Relaxed crystal structures

FeVO4 (Cmcm), relaxed in r2SCAN+U:
{"group": "Cmcm", "cell": {"a": 5.606, "b": 8.256, "c": 6.191}, "sites": [["Fe", "4a", 0, 0, 0], ["V", "4c", 0, 0.3573, 0.25], ["O", "8f", 0, 0.2382, 0.0341], ["O", "8g", 0.2637, 0.477, 0.25]]}

FeVO3 (R3c), relaxed in r2SCAN+U:
{"group": "R3c", "cell": {"a": 5.063, "c": 13.729}, "sites": [["Fe", "6a", 0, 0, 0.355], ["V", "6a", 0, 0, 0.1468], ["O", "18b", 0.3013, -0.0046, 0.2462]]}

Fe3VO6 (R32), relaxed in r2SCAN+U:
{"group": "R32", "cell": {"a": 5.056, "c": 27.595}, "sites": [["V", "6c", 0, 0, 0.0521], ["Fe", "6c", 0, 0, 0.1976], ["Fe", "6c", 0, 0, 0.3019], ["Fe", "6c", 0, 0, 0.4477], ["O", "9d", 0.6971, 0, 0], ["O", "9e", 0.6938, 0, 0.5], ["O", "18f", 0.3104, 0.0044, 0.2501]]}

Fe3VO6 (Pc), relaxed in r2SCAN+U:
{"group": "Pc", "cell": {"a": 8.752, "b": 5.058, "c": 5.438, "beta": 122.52}, "sites": [["V", "2a", 0.102, 0.2496, 0.056], ["Fe", "2a", 0.8939, 0.75, 0.9325], ["Fe", "2a", 0.6041, 0.7507, 0.066], ["Fe", "2a", 0.3948, 0.2503, 0.9352], ["O", "2a", 0.0028, 0.0532, 0.2553], ["O", "2a", 0.502, 0.5556, 0.2538], ["O", "2a", 0.1525, 0.405, 0.7567], ["O", "2a", 0.85, 0.4001, 0.7574], ["O", "2a", 0.6534, 0.9034, 0.7523], ["O", "2a", 0.3466, 0.9017, 0.751]]}

Ca2VTcO6 (P21/c), relaxed in r2SCAN+U:
{"group": "P2_1/c", "cell": {"a": 7.549, "b": 5.377, "c": 5.507, "beta": 90.21}, "sites": [["Ca", "4e", 0.2636, 0.4884, 0.0471], ["Tc", "2a", 0, 0, 0], ["V", "2b", 0.5, 0, 0], ["O", "4e", 0.258, 0.5793, 0.4809], ["O", "4e", 0.5398, 0.7102, 0.212], ["O", "4e", 0.9565, 0.7001, 0.2026]]}

CaV2O5 (Pmmn), relaxed in r2SCAN+U:
{"group": "Pmmn", "origin": 2, "cell": {"a": 11.334, "b": 3.57, "c": 4.94}, "sites": [["Ca", "2b", 0.25, 0.75, 0.8473], ["V", "4f", 0.4034, 0.25, 0.3876], ["O", "2a", 0.25, 0.25, 0.546], ["O", "4f", 0.5745, 0.25, 0.4645], ["O", "4f", 0.376, 0.25, 0.0597]]}
